Relaxed point defects in SrLaInSeS3 (Pmc21)

Each is one defect in a periodic cell, named by the atoms that it adds and removes. Nearby atoms may have rearranged, and its site needn't be the most stable one. Unless it was free, the lattice is the bulk crystal's, which may come from another functional.

In in place of one Se atom (In9La8S24Se7Sr8, charge +2, atomic moments summing to 0.6 μB), loosely relaxed in r2SCAN+rVV10:
56
Lattice="8.3496 -7.357 0 -8.3496 -7.357 0 0 0 -11.6618" pbc="T T T"
Sr -0.002 -6.279 -11.653
Sr -0.005 -13.523 -11.491
S -4.195 -10.925 -10.203
S 4.209 -10.927 -10.196
S 0 -3.567 -10.199
S -0.004 -10.954 -10.103
In -2.076 -9.292 -9.555
In 2.079 -9.288 -9.553
In -2.081 -1.895 -9.602
In 2.089 -1.891 -9.598
Se -4.191 -7.484 -8.907
Se 0 -7.499 -8.88
Se 4.201 -7.482 -8.913
Se 0.008 -0.125 -8.833
La -4.147 -4.814 -7.501
La 0.006 -4.839 -7.494
La 4.163 -4.808 -7.508
La 0.008 -12.136 -7.344
S -2.104 -10.198 -7.159
S 2.122 -10.197 -7.174
S -2.075 -2.839 -7.219
S 2.086 -2.84 -7.215
S -2.071 -6.315 -6.126
S 2.09 -6.313 -6.128
S 6.263 -6.348 -6.063
S -6.241 -6.349 -6.05
Sr -4.154 -8.502 -5.891
Sr 0.013 -8.491 -5.855
Sr 4.168 -8.502 -5.898
Sr 0.012 -1.194 -5.933
S 0.104 -11.068 -4.309
S -3.924 -3.707 -4.303
S 3.929 -3.718 -4.304
S -0.015 -3.648 -4.241
In -5.604 -5.424 -3.759
In 5.531 -5.502 -3.739
In -1.936 -5.427 -3.729
In 1.896 -5.404 -3.743
In -0.054 -13.499 -3.391
Se 3.875 -7.374 -3.052
Se -3.954 -7.335 -3.057
Se -0.013 -7.23 -3.068
La 0.002 -9.919 -1.624
La 4.175 -9.951 -1.487
La -4.183 -9.94 -1.499
S -2.066 -11.958 -1.403
S 2.061 -11.981 -1.397
La -0.003 -2.667 -1.431
S -2.091 -4.584 -1.293
S 2.083 -4.584 -1.303
S -6.316 -8.311 -0.379
S 6.312 -8.308 -0.383
S -2.077 -8.409 -0.274
S 2.077 -8.413 -0.265
Sr -4.161 -6.244 -0.011
Sr 4.159 -6.238 -0.017

In in place of one Sr atom (In9La8S24Se8Sr7, charge +1), relaxed in r2SCAN+rVV10:
56
Lattice="8.3496 -7.357 0 -8.3496 -7.357 0 0 0 -11.6618" pbc="T T T"
Sr -4.216 -6.239 -11.654
Sr 4.214 -6.239 -11.656
S -4.168 -10.932 -10.166
S 4.174 -10.933 -10.168
S 0.001 -10.817 -10.174
S 0.005 -3.52 -10.167
In -2.062 -9.243 -9.558
In 2.067 -9.246 -9.56
In -2.117 -1.912 -9.641
In 2.125 -1.913 -9.642
Se 0.004 -14.489 -9.45
Se -4.177 -7.476 -8.891
Se 4.174 -7.476 -8.893
Se -0.001 -7.425 -8.871
La -0.001 -12.105 -7.509
La -4.181 -4.791 -7.435
La -0.001 -4.785 -7.411
La 4.178 -4.791 -7.434
S -2.092 -10.165 -7.157
S 2.089 -10.165 -7.157
S -2.057 -2.75 -7.225
S 2.057 -2.748 -7.221
S -6.318 -6.363 -6.174
S 6.32 -6.361 -6.172
S -2.1 -6.316 -6.113
S 2.104 -6.318 -6.115
Sr 4.18 -8.493 -5.851
Sr -4.177 -8.492 -5.849
Sr 0.002 -8.491 -5.829
Sr 0.001 -1.171 -5.778
S 0.005 -11.153 -4.279
S -4.219 -3.795 -4.289
S 0.005 -3.787 -4.305
S 4.225 -3.793 -4.289
In -2.086 -12.789 -3.768
In 2.086 -12.79 -3.768
In -2.107 -5.497 -3.703
In 2.105 -5.497 -3.705
Se -4.221 -7.261 -3.063
Se 4.211 -7.264 -3.065
Se -0.003 -14.608 -2.987
Se -0.004 -7.253 -3.045
La -4.132 -9.952 -1.564
La 4.127 -9.955 -1.564
La -0.002 -2.649 -1.584
La -0.001 -9.926 -1.518
S -1.946 -12.057 -1.253
S 1.941 -12.055 -1.252
S -2.125 -4.573 -1.321
S 2.121 -4.573 -1.322
In -0.003 -13.758 -0.375
S -6.26 -8.399 -0.378
S 6.262 -8.398 -0.376
S -2.101 -8.36 -0.302
S 2.103 -8.36 -0.302
Sr 0 -6.216 -0.002

In in place of one La atom (In9La7S24Se8Sr8, charge -2), relaxed in r2SCAN+rVV10:
56
Lattice="8.3496 -7.357 0 -8.3496 -7.357 0 0 0 -11.6618" pbc="T T T"
Sr 0.006 -13.549 -11.649
S 0.013 -10.801 -10.356
S -4.205 -10.927 -10.18
S 4.211 -10.925 -10.186
S 0.001 -3.655 -10.179
In -2.065 -9.284 -9.573
In 2.076 -9.293 -9.581
In -2.048 -1.922 -9.57
In 2.065 -1.933 -9.573
Se -4.208 -7.449 -8.918
Se 0.002 -7.442 -8.91
Se 4.217 -7.449 -8.917
Se 0.014 -0.235 -8.938
In -0.013 -12.185 -7.487
La -4.24 -4.808 -7.427
La 0.003 -4.808 -7.419
La 4.248 -4.81 -7.419
S -2.171 -10.105 -7.19
S 2.165 -10.116 -7.202
S 2.099 -2.856 -7.169
S -2.095 -2.849 -7.173
S -6.192 -6.377 -6.056
S -2.08 -6.351 -6.13
S 2.089 -6.353 -6.129
S 6.197 -6.389 -6.047
Sr 0.004 -8.603 -5.91
Sr 0.006 -1.071 -5.906
Sr -4.188 -8.491 -5.848
Sr 4.186 -8.498 -5.847
S -4.153 -3.76 -4.304
S 0.007 -3.753 -4.328
S 4.16 -3.762 -4.306
S 0.002 -11.107 -4.214
In 2.075 -12.778 -3.752
In -2.081 -5.447 -3.759
In 2.087 -5.444 -3.759
In -2.071 -12.795 -3.743
Se 0 -14.608 -3.054
Se -0.002 -7.242 -3.101
Se -4.145 -7.255 -3.042
Se 4.142 -7.256 -3.038
La -4.172 -9.909 -1.593
La 0 -9.889 -1.558
La 4.178 -9.907 -1.587
La -0.002 -2.549 -1.603
S -2.08 -4.546 -1.361
S 2.079 -4.543 -1.359
S -2.097 -11.912 -1.342
S 2.102 -11.908 -1.342
S -6.26 -8.375 -0.323
S 6.271 -8.369 -0.318
S -2.12 -8.335 -0.288
S 2.125 -8.332 -0.292
Sr -4.178 -6.205 -0.027
Sr 0.001 -6.223 -0.041
Sr 4.181 -6.202 -0.023

La in place of one Sr atom (In16La17S48Se16Sr15, charge +1), relaxed in r2SCAN+rVV10:
112
Lattice="0 -14.714 0 8.3496 -7.357 -11.6618 8.3496 -7.357 11.6618" pbc="T T T"
S 8.348 -18.373 -10.179
S 8.348 -10.914 -10.158
Se 8.351 -14.856 -8.903
Se 8.352 -7.422 -8.945
La 8.351 -19.516 -7.399
La 8.351 -12.171 -7.424
S 6.263 -17.541 -7.186
S 10.439 -17.542 -7.186
S 6.268 -10.182 -7.177
S 10.433 -10.181 -7.176
S 10.438 -21.072 -6.129
S 6.259 -13.707 -6.128
S 10.439 -13.707 -6.127
S 6.26 -6.358 -6.129
Sr 8.349 -15.866 -5.854
Sr 8.349 -8.508 -5.854
S 8.348 -18.501 -4.326
S 12.519 -18.498 -4.32
S 4.162 -11.138 -4.305
S 8.347 -11.142 -4.329
S 12.535 -11.139 -4.305
S 4.177 -3.783 -4.321
In 6.261 -20.168 -3.739
In 10.436 -20.167 -3.739
In 6.266 -12.807 -3.739
In 10.431 -12.806 -3.738
Se 8.351 -21.962 -3.067
Se 12.531 -21.971 -3.061
Se 4.167 -14.605 -3.06
Se 8.35 -14.606 -3.067
Se 12.534 -14.605 -3.06
Se 4.172 -7.257 -3.061
La 12.523 -24.631 -1.583
La 4.178 -17.268 -1.6
La 8.349 -17.271 -1.604
La 12.522 -17.268 -1.599
La 4.177 -9.916 -1.582
La 8.349 -9.909 -1.602
S 14.649 -26.643 -1.318
S 6.26 -19.249 -1.348
S 10.439 -19.249 -1.348
S 14.609 -19.247 -1.341
S 2.051 -11.929 -1.318
S 6.265 -11.895 -1.347
S 10.434 -11.895 -1.347
S 2.091 -4.533 -1.341
S 10.438 -23.088 -0.301
S 14.618 -23.097 -0.296
S 2.047 -15.686 -0.297
S 6.259 -15.73 -0.3
S 10.436 -15.73 -0.3
S 14.651 -15.686 -0.296
S 2.079 -8.382 -0.296
S 6.258 -8.374 -0.3
Sr 8.348 -20.93 -0.028
Sr 12.521 -20.929 -0.031
Sr 4.202 -13.57 -0.019
Sr 8.348 -13.574 -0.027
Sr 12.495 -13.569 -0.019
Sr 4.177 -6.215 -0.032
S 12.52 -25.652 1.502
S 4.163 -18.285 1.494
S 8.347 -18.295 1.504
S 12.531 -18.285 1.494
S 4.174 -10.938 1.502
S 8.347 -10.94 1.504
In 14.587 -23.988 2.092
In 6.268 -16.632 2.089
In 10.427 -16.632 2.089
In 14.588 -16.646 2.089
In 2.112 -9.274 2.092
In 6.271 -9.277 2.09
In 10.427 -9.276 2.089
In 2.109 -1.933 2.088
Se 12.521 -22.181 2.762
Se 4.172 -14.835 2.761
Se 8.351 -14.826 2.765
Se 12.531 -14.835 2.761
Se 4.183 -7.466 2.762
Se 8.352 -7.471 2.765
La 8.351 -19.523 4.229
La 12.525 -19.525 4.231
La 4.177 -12.172 4.232
La 8.351 -12.163 4.233
La 12.525 -12.172 4.232
La 4.176 -4.811 4.233
S 6.26 -17.546 4.483
S 10.441 -17.546 4.482
S 6.26 -10.185 4.484
S 10.441 -10.185 4.484
S 10.432 -21.072 5.534
S 6.262 -13.711 5.531
S 10.437 -13.71 5.531
S 6.267 -6.359 5.534
Sr 12.524 -23.223 5.805
Sr 4.179 -15.864 5.809
Sr 8.35 -15.865 5.799
Sr 12.52 -15.865 5.809
Sr 4.175 -8.509 5.805
Sr 8.35 -8.511 5.812
S 8.349 -18.503 7.349
S 8.349 -11.138 7.336
In 6.246 -20.159 7.91
In 10.455 -20.153 7.908
In 6.251 -12.802 7.916
In 10.449 -12.8 7.915
Se 8.352 -21.949 8.641
Se 8.352 -14.59 8.59
La 8.35 -17.236 10.038
La 8.351 -9.946 10.041
La 8.35 -20.925 11.637
Sr 8.349 -13.57 11.642

Sr in place of one La atom (In16La15S48Se16Sr17, charge -1), relaxed in r2SCAN+rVV10:
112
Lattice="0 -14.714 0 8.3496 -7.357 -11.6618 8.3496 -7.357 11.6618" pbc="T T T"
S 8.349 -18.237 -10.248
S 8.349 -10.967 -10.165
Se 8.353 -14.806 -8.901
Se 8.354 -7.531 -8.924
Sr 8.352 -19.519 -7.439
La 8.351 -12.166 -7.424
S 6.23 -17.502 -7.188
S 10.473 -17.503 -7.189
S 6.262 -10.193 -7.173
S 10.442 -10.194 -7.174
S 10.477 -21.089 -6.098
S 6.263 -13.709 -6.127
S 10.437 -13.708 -6.128
S 6.223 -6.374 -6.098
Sr 8.351 -15.896 -5.876
Sr 8.351 -8.473 -5.876
S 8.349 -18.47 -4.257
S 12.537 -18.488 -4.316
S 4.173 -11.14 -4.319
S 8.349 -11.128 -4.327
S 12.526 -11.139 -4.319
S 4.161 -3.775 -4.316
In 6.274 -20.159 -3.75
In 10.426 -20.152 -3.753
In 6.27 -12.802 -3.746
In 10.43 -12.8 -3.747
Se 8.352 -21.972 -3.061
Se 12.537 -21.967 -3.057
Se 4.181 -14.605 -3.071
Se 8.352 -14.608 -3.074
Se 12.522 -14.605 -3.072
Se 4.166 -7.254 -3.055
La 12.527 -24.619 -1.592
La 4.175 -17.269 -1.604
La 8.351 -17.274 -1.585
La 12.526 -17.268 -1.604
La 4.174 -9.907 -1.592
La 8.35 -9.909 -1.608
S 6.264 -11.895 -1.351
S 10.437 -11.894 -1.351
S 14.608 -26.613 -1.349
S 6.255 -19.259 -1.345
S 10.447 -19.259 -1.345
S 14.613 -19.252 -1.348
S 2.092 -11.9 -1.347
S 2.088 -4.538 -1.347
S 10.432 -23.084 -0.297
S 14.6 -23.072 -0.294
S 2.091 -15.73 -0.316
S 6.26 -15.724 -0.298
S 10.438 -15.723 -0.297
S 14.608 -15.73 -0.315
S 2.1 -8.358 -0.294
S 6.266 -8.37 -0.298
Sr 8.349 -20.927 -0.029
Sr 12.524 -20.924 -0.027
Sr 4.177 -13.573 -0.029
Sr 8.349 -13.566 -0.032
Sr 12.522 -13.572 -0.029
Sr 4.175 -6.21 -0.027
S 12.514 -25.652 1.494
S 4.165 -18.286 1.504
S 8.347 -18.29 1.51
S 12.532 -18.285 1.504
S 4.182 -10.939 1.493
S 8.348 -10.936 1.507
In 14.628 -23.998 2.089
In 6.249 -16.627 2.09
In 10.449 -16.625 2.09
In 14.638 -16.628 2.088
In 2.071 -9.286 2.088
In 6.254 -9.277 2.089
In 10.445 -9.277 2.089
In 2.063 -1.914 2.087
Se 12.513 -22.166 2.757
Se 4.171 -14.826 2.762
Se 8.351 -14.827 2.759
Se 12.534 -14.825 2.763
Se 4.192 -7.452 2.756
Se 8.352 -7.469 2.762
La 8.351 -19.523 4.236
La 12.53 -19.521 4.23
La 4.144 -12.16 4.243
La 8.351 -12.166 4.236
La 12.558 -12.159 4.244
La 4.172 -4.807 4.229
S 6.265 -17.54 4.483
S 10.437 -17.54 4.484
S 6.264 -10.187 4.483
S 10.438 -10.186 4.483
S 10.436 -21.063 5.534
S 6.261 -13.707 5.531
S 10.438 -13.707 5.531
S 6.264 -6.348 5.533
Sr 12.521 -23.217 5.797
Sr 4.176 -15.866 5.812
Sr 8.349 -15.86 5.807
Sr 12.524 -15.866 5.814
Sr 4.179 -8.502 5.796
Sr 8.35 -8.509 5.799
S 8.348 -18.492 7.344
S 8.349 -11.138 7.338
In 6.262 -20.159 7.92
In 10.437 -20.158 7.92
In 6.261 -12.811 7.921
In 10.439 -12.808 7.921
Se 8.352 -21.965 8.591
Se 8.352 -14.611 8.596
La 8.351 -17.269 10.094
La 8.351 -9.914 10.062
Sr 8.35 -20.925 11.642
Sr 8.35 -13.574 11.632
